Relaxed surfaces of SrCaAu2As2 (P-62m)

Miller indices refer to the conventional cell with roughly a = 7.3 Å, c = 8.7 Å. A slab's termination, or an adsorbate's site, needn't be the most stable one. Unless it was free, the lattice is the bulk crystal's, which may come from another functional.

A (10-11) slab (18 As, 18 Au, 9 Ca and 9 Sr atoms), relaxed in r2SCAN+rVV10 with the first 21 atoms held:
54
Lattice="7.2382 0 0 3.6191 10.6881 0 0 0 29.8945" pbc="T T F"
Au 5.502 5.173 12.04
Sr 5.108 1.823 12.798
As 7.238 9.754 12.777
Au 9.916 9.466 13.135
As 3.619 6.841 13.248
Ca 7.905 6.841 13.248
Au 2.677 4.217 13.361
Sr 1.489 1.171 13.698
As 7.238 3.929 13.719
Au 5.502 8.509 14.456
Ca 5.096 5.341 15.319
As 3.619 2.703 15.411
Au 6.297 2.453 15.796
Au 2.677 7.553 15.777
As 3.619 10.347 15.786
Sr 7.88 10.347 15.786
As 7.238 7.303 16.162
Ca 8.715 4.665 16.254
Au 1.883 1.497 17.117
As 3.619 6.077 17.854
Sr 5.108 8.835 17.875
As 7.444 3.068 7.474
Sr 8.636 5.921 7.608
Ca 0.708 0.032 8.087
As 3.613 0.035 8.266
Au 5.527 1.64 8.311
As 3.706 7.739 8.431
Au 2.557 2.62 8.517
Sr 5.122 4.963 8.53
Au 6.288 8.222 8.503
Ca 8.807 9.135 10.19
As 7.27 6.468 10.307
Au 2.689 6.166 10.455
Au 2.572 0.318 10.606
Sr 7.793 3.378 10.673
As 3.624 3.668 10.813
As 7.243 0.321 11.13
Ca 5.045 8.324 11.219
Au 6.212 5.686 18.091
Ca 4.331 3.082 18.216
Au 6.386 0.337 18.351
As 7.414 3.419 18.525
As 3.612 0.243 18.791
Sr 8.681 8.022 18.791
Au 2.262 4.59 19.631
Ca 1.556 1.72 20.432
Au 5.907 3.62 20.531
Au 6.302 9.223 20.75
As 3.763 9.912 20.67
Ca 4.998 0.862 21.262
Sr 4.318 6.549 21.266
As 7.288 7.007 21.539
As 3.631 3.541 21.601
Au 9.136 8.571 21.682

A (10-11) slab (18 As, 18 Au, 9 Ca and 9 Sr atoms), relaxed in r2SCAN+rVV10 with the first 18 atoms held:
54
Lattice="7.2382 0 0 3.6191 10.6881 0 0 0 29.7681" pbc="T T F"
Au 9.122 8.85 12.777
As 7.238 2.742 13.514
Sr 8.727 5.5 13.535
Au 2.677 2.454 13.872
Ca 4.285 10.518 13.985
As 7.238 10.518 13.985
Au 6.297 7.893 14.098
Sr 5.108 4.847 14.435
As 3.619 7.605 14.456
Au 5.502 1.497 15.193
As 7.238 6.379 16.148
Ca 8.715 9.018 16.056
Au 2.677 0.541 16.514
As 3.619 3.335 16.524
Sr 7.88 3.335 16.524
Au 2.677 6.13 16.533
As 7.238 0.291 16.899
Ca 5.096 8.341 16.991
As 3.857 6.755 8.142
Au 1.811 2.126 8.343
Sr 5.126 9.543 8.387
Ca 4.357 3.793 8.771
As 7.213 3.781 8.829
As 3.847 0.73 8.915
Au 1.865 5.406 8.911
Au 6.396 1.15 9.075
Au 6.226 6.465 9.175
Sr 8.793 8.654 9.172
As 3.603 10.128 11.016
Ca 1.549 2.043 11.127
Au 6.273 3.951 11.265
Sr 4.147 6.997 11.383
As 7.305 7.265 11.428
Au 6.124 9.606 11.519
As 3.667 3.967 11.812
Ca 5.046 1.3 11.895
Au 5.561 5.198 17.882
As 7.226 9.737 18.643
Sr 5.064 1.798 18.661
As 3.646 6.682 19.015
Ca 7.975 6.838 19.05
Au 9.932 9.585 19.058
Au 2.715 4.111 19.195
Sr 1.457 1.129 19.544
As 7.284 3.875 19.483
Au 5.552 8.13 20.125
Ca 5.175 5.118 21.022
As 3.553 2.7 21.477
Au 5.758 1.41 21.634
Au 9.271 8.152 21.642
As 3.622 10.079 21.583
Ca 8.723 4.716 21.86
As 7.048 7.082 22.098
Sr 6.975 10.162 22.134

A (11-22) slab (24 As, 24 Au, 12 Ca and 12 Sr atoms), relaxed in r2SCAN+rVV10 with the first 36 atoms held:
72
Lattice="11.2842 0 0 0 12.537 0 0 0 25.1804" pbc="T T F"
As 9.962 0 10.487
Au 1.371 6.268 10.476
As 4.32 6.268 10.487
Au 7.174 0 10.611
Sr 3.908 0 10.98
Ca 9.535 6.268 10.998
Au 0.862 1.631 11.086
Au 0.862 10.906 11.086
Au 6.665 4.637 11.22
Au 6.665 7.899 11.22
Ca 9.015 2.557 11.62
Sr 3.365 3.69 11.629
Sr 3.365 8.847 11.629
Ca 9.015 9.98 11.62
As 0.276 4.179 11.823
As 0.276 8.358 11.823
As 6.042 2.089 11.927
As 6.042 10.447 11.927
As 1.998 0 13.264
Au 10.334 0 13.253
As 7.641 6.268 13.264
Au 4.853 6.268 13.388
Ca 7.213 0 13.775
Sr 1.587 6.268 13.756
Au 9.824 4.637 13.862
Au 9.824 7.899 13.862
Au 4.343 1.631 13.997
Au 4.343 10.906 13.997
Sr 1.044 2.578 14.406
Ca 6.693 3.711 14.396
Ca 6.693 8.826 14.396
Sr 1.044 9.959 14.406
As 9.239 2.089 14.6
As 9.239 10.447 14.6
As 3.721 4.179 14.704
As 3.721 8.358 14.704
As 1.131 6.268 7.791
As 6.884 0 7.92
Au 4.2 0 7.987
Au 9.852 6.268 8.108
Sr 6.293 6.268 8.163
Ca 0.662 0 8.327
Au 8.902 1.72 8.746
Au 3.113 4.621 8.679
Au 3.113 7.916 8.679
Au 8.902 10.817 8.746
As 2.59 2.075 8.828
Sr 5.731 2.623 8.789
Ca 0.088 3.709 8.837
Ca 0.088 8.828 8.837
Sr 5.731 9.914 8.789
As 2.59 10.462 8.828
As 8.356 4.222 8.933
As 8.356 8.315 8.933
As 10.797 6.268 15.938
As 5.107 0 16.014
Au 7.162 1.621 16.465
Au 7.162 10.916 16.465
Au 1.64 4.722 16.624
Au 7.494 6.268 16.562
Au 1.64 7.815 16.624
Sr 10.276 0 16.736
Ca 4.619 6.268 16.659
Au 2.053 0 16.818
Ca 4.116 2.527 17.155
Ca 4.116 10.01 17.155
Sr 9.736 3.81 17.298
Sr 9.736 8.727 17.298
As 6.682 3.995 17.511
As 6.682 8.542 17.511
As 1.192 2.312 17.61
As 1.192 10.225 17.61

A (11-23) slab (30 As, 30 Au, 15 Ca and 15 Sr atoms), relaxed in r2SCAN+rVV10 with the first 34 atoms held:
90
Lattice="12.537 0 0 6.2685 13.8861 0 0 0 27.2089" pbc="T T F"
Ca 9.98 12.6 11.605
Ca 15.094 12.6 11.605
Au 4.637 1.889 11.707
Au 7.899 1.889 11.707
As 12.537 5.397 11.812
Sr 6.268 4.895 12.212
As 2.089 1.167 12.313
As 10.447 1.167 12.313
Au 6.268 8.169 12.504
Sr 2.578 4.233 12.74
Sr 9.959 4.233 12.74
As 6.268 10.925 12.94
Au 10.906 7.548 12.999
Au 14.168 7.548 12.999
Ca 12.537 10.404 13.356
Au 12.537 13.566 13.468
As 4.179 6.797 13.568
As 8.358 6.797 13.568
Ca 8.826 9.771 13.861
Ca 16.248 9.771 13.861
Au 7.899 12.945 13.963
Au 17.174 12.945 13.963
As 6.268 2.567 14.068
Sr 12.537 2.065 14.469
As 10.447 12.224 14.569
As 14.626 12.224 14.569
Au 12.537 5.339 14.761
Sr 3.69 1.403 14.996
Sr 8.847 1.403 14.996
As 12.537 8.095 15.197
Au 4.637 4.718 15.256
Au 7.899 4.718 15.256
Ca 6.268 7.574 15.612
Au 6.268 10.736 15.725
Sr 6.268 10.507 7.612
Au 12.537 0.306 8.312
As 12.537 2.865 8.498
As 8.228 12.469 8.6
As 16.846 12.469 8.6
Au 10.54 13.198 8.769
Au 14.534 13.198 8.769
Ca 6.268 2.421 8.935
Ca 2.521 1.646 9.337
Ca 10.016 1.646 9.337
Au 6.268 5.784 9.314
As 4.163 4.086 9.83
As 8.374 4.086 9.83
Au 10.935 4.638 9.806
Au 14.139 4.638 9.806
As 6.268 8.448 9.8
Sr 12.537 7.778 9.946
As 12.537 13.689 10.094
Au 8.212 10.442 10.23
Au 16.862 10.442 10.23
Sr 3.658 7.143 10.5
Sr 8.879 7.143 10.5
Au 12.537 11.154 10.508
Au 12.537 2.276 11.101
Ca 6.268 13.084 11.059
As 10.492 9.63 11.191
As 14.582 9.63 11.191
As 2.078 3.948 15.761
As 10.459 3.948 15.761
Ca 10.086 6.901 16.117
Ca 14.988 6.901 16.117
Au 10.745 10.076 16.308
Au 14.329 10.076 16.308
As 6.268 13.643 16.266
As 4.282 9.36 16.956
As 8.255 9.36 16.956
Sr 12.537 12.934 16.966
Au 1.586 1.657 17.313
Au 10.951 1.657 17.313
Sr 8.741 12.367 17.286
Sr 16.333 12.367 17.286
As 6.268 5.001 17.365
Au 6.268 2.084 17.629
Ca 12.537 4.47 17.917
Au 4.523 6.832 18.118
Au 8.014 6.832 18.118
As 3.987 0.966 18.195
As 8.55 0.966 18.195
Ca 3.706 3.855 18.299
Ca 8.831 3.855 18.299
As 12.537 10.119 18.251
Au 12.537 7.428 18.464
As 10.358 6.158 19.203
As 14.716 6.158 19.203
Sr 9.984 9.065 19.441
Sr 15.09 9.065 19.441

A (10-12) slab (18 As, 18 Au, 9 Ca and 9 Sr atoms), relaxed in r2SCAN+rVV10 with the first 22 atoms held:
54
Lattice="7.2382 0 0 0 15.2354 0 0 0 25.8559" pbc="T T F"
Sr 1.489 2.797 11.032
Ca 5.096 10.432 11.02
Au 5.502 13.707 11.262
Au 1.883 6.208 11.435
Sr 5.108 1.882 11.664
Ca 1.476 9.483 11.676
Au 2.677 12.365 12.189
Au 6.297 4.866 12.361
As 0 12.001 12.469
As 3.619 4.475 12.602
As 0 7.378 13.129
Ca 4.285 7.378 13.129
Sr 0.642 14.996 13.129
As 3.619 14.996 13.129
As 3.619 10.281 13.656
As 0 2.756 13.789
Au 6.297 9.891 13.897
Au 2.677 2.392 14.07
Ca 1.476 5.274 14.582
Sr 5.108 12.875 14.594
Au 1.883 8.549 14.824
Au 5.502 1.05 14.996
As 7.043 4.359 7.705
Au 2.006 3.444 8.103
Sr 1.317 6.889 8.249
Au 5.573 11.197 8.344
Ca 5.014 14.702 8.252
Au 6.457 2.212 8.79
As 3.736 1.863 8.893
As 0.095 9.53 8.853
Au 2.68 10.023 9.095
As 3.58 12.418 9.138
Sr 4.6 4.918 9.448
Ca 0.74 12.512 9.591
As 0.043 0.081 9.995
As 3.668 7.802 10.085
Au 6.364 7.669 10.629
Au 2.751 15.179 10.556
Ca 5.104 4.221 15.326
Sr 1.516 11.905 15.288
As 3.584 6.727 16.145
Au 6.178 6.952 16.167
As 7.218 14.474 16.263
As 7.228 9.555 16.502
Au 2.539 14.713 16.471
As 3.596 1.971 16.627
Ca 0.651 2.083 16.586
Sr 4.223 9.649 16.674
Au 2.524 4.337 17.076
Au 6.143 11.987 17.234
As 7.189 4.845 17.384
As 3.597 12.567 17.561
Ca 5.034 14.98 17.969
Sr 1.36 7.31 18.09

A (20-21) slab (24 As, 24 Au, 12 Ca and 12 Sr atoms), relaxed in r2SCAN+rVV10 with the first 27 atoms held:
72
Lattice="7.2382 0 0 3.6191 18.4137 0 0 0 27.0297" pbc="T T F"
As 7.238 8.828 11.463
Ca 5.096 10.946 11.732
Au 5.502 3.872 11.891
Au 2.677 8.695 11.902
Au 6.297 17.858 12.022
Sr 8.727 15.402 12.14
As 3.619 17.68 12.445
As 3.619 6.006 12.663
Sr 7.88 6.006 12.663
As 7.238 12.746 12.881
Sr 5.108 15.023 13.186
Au 2.677 12.567 13.304
Au 2.677 3.317 13.424
Au 5.502 8.14 13.436
Ca 5.096 1.065 13.594
As 7.238 3.183 13.863
As 3.619 10.076 14.137
Ca 7.905 10.076 14.137
As 7.238 16.968 14.41
Ca 1.476 0.673 14.679
Au 5.502 12.012 14.838
Au 9.916 16.835 14.849
Au 2.677 7.584 14.969
Sr 5.108 5.128 15.087
As 7.238 7.406 15.392
As 3.619 14.146 15.61
Sr 7.88 14.146 15.61
Ca 1.464 3.355 7.865
As 3.532 5.25 7.962
As 7.045 12.389 8.133
As 7.306 0.877 8.216
Ca 4.162 12.118 8.286
Ca 5.116 3.001 8.848
Sr 1.549 7.377 8.947
Au 2.407 0.615 9.209
Au 6.334 10.147 9.236
Au 8.952 13.641 9.176
Sr 4.219 16.411 9.449
As 3.691 9.555 9.477
Au 5.47 0.023 9.7
As 7.262 16.731 9.81
As 7.25 4.696 9.988
Sr 5.071 6.877 10.101
Au 2.69 4.544 10.38
Au 6.277 13.381 10.42
Ca 8.772 11.228 10.693
As 3.67 13.586 10.856
Ca 0.587 1.951 11.179
As 3.629 2.015 11.245
As 3.762 2.502 15.96
Au 6.453 2.122 16.151
Sr 1.458 4.67 16.222
Au 5.396 16.211 16.366
Ca 5.063 9.182 16.501
Au 2.838 11.475 16.552
As 7.342 11.356 16.803
Ca 8.007 18.153 17.18
As 3.714 6.714 17.355
Au 1.98 1.586 17.474
Au 9.735 15.628 17.497
Au 6.409 6.579 17.746
Ca 8.822 8.835 17.722
Sr 5.005 13.555 18.161
As 7.041 0.839 18.291
As 7.325 15.594 18.438
Sr 4.306 3.981 18.834
Au 5.98 10.72 18.818
Au 7.296 3.269 18.948
Au 1.879 6.039 18.945
As 3.52 10.795 19.034
Sr 8.563 12.83 19.226
As 6.986 5.498 19.979
